Relaxed crystal structures

LaTaO4 (C2/c), relaxed in HSE06:
{"group": "I2/c", "cell": {"a": 5.624, "b": 11.468, "c": 5.146, "beta": 95.75}, "sites": [["La", "4e", 0, 0.6331, 0.25], ["Ta", "4e", 0, 0.0962, 0.25], ["O", "8f", 0.23, 0.0315, 0.0334], ["O", "8f", 0.1477, 0.2025, 0.4863]]}

LaTaO4 (C2/c), relaxed in HSE06:
{"group": "C2/c", "cell": {"a": 11.871, "b": 5.029, "c": 5.752, "beta": 102.29}, "sites": [["La", "4e", 0, 0.25, 0.25], ["Ta", "4c", 0.25, 0.25, 0], ["O", "8f", 0.1919, -0.0066, 0.7273], ["O", "8f", 0.097, 0.3973, 0.9493]]}

LaTaO4 (P2/c), relaxed in HSE06:
{"group": "P2/c", "cell": {"a": 5.311, "b": 5.726, "c": 5.468, "beta": 96.72}, "sites": [["La", "2e", 0, 0.7666, 0.25], ["Ta", "2f", 0.5, 0.3194, 0.25], ["O", "4g", 0.2807, 0.4371, 0.4958], ["O", "4g", 0.2591, 0.1042, 0.1162]]}

LaTaO4 (Pmma), relaxed in HSE06:
{"group": "Pmma", "cell": {"a": 6.518, "b": 3.787, "c": 6.506}, "sites": [["La", "2e", 0.25, 0, 0.1765], ["Ta", "2f", 0.25, 0.5, 0.6148], ["O", "2e", 0.25, 0, 0.5641], ["O", "2f", 0.25, 0.5, 0.9116], ["O", "4j", 0.0623, 0.5, 0.3279]]}

LaTaO4 (Cmc21), relaxed in PBEsol:
{"group": "Cmc2_1", "cell": {"a": 3.941, "b": 14.661, "c": 5.603}, "sites": [["La", "4a", 0, 0.8274, 0.54], ["Ta", "4a", 0, 0.4145, 0.9907], ["O", "4a", 0, 0.3003, 0.7828], ["O", "4a", 0, 0.3353, 0.2596], ["O", "4a", 0, 0.4689, 0.6472], ["O", "4a", 0, 0.9124, 0.9569]]}

SrTaO3 (Pm-3m), relaxed in HSE06:
{"group": "Pm-3m", "cell": {"a": 4.025}, "sites": [["Sr", "1b", 0.5, 0.5, 0.5], ["Ta", "1a", 0, 0, 0], ["O", "3d", 0.5, 0, 0]]}

LaTaO4 (P21/m), relaxed in HSE06:
{"group": "P2_1/m", "cell": {"a": 3.917, "b": 3.854, "c": 11.376, "beta": 100.8}, "sites": [["La", "2e", 0.6855, 0.75, 0.385], ["Ta", "2e", 0.0428, 0.25, 0.1231], ["O", "2e", 0.0387, 0.75, 0.0792], ["O", "2e", 0.5572, 0.25, 0.1226], ["O", "2e", 0.1498, 0.25, 0.288], ["O", "2e", 0.2487, 0.75, 0.4987]]}
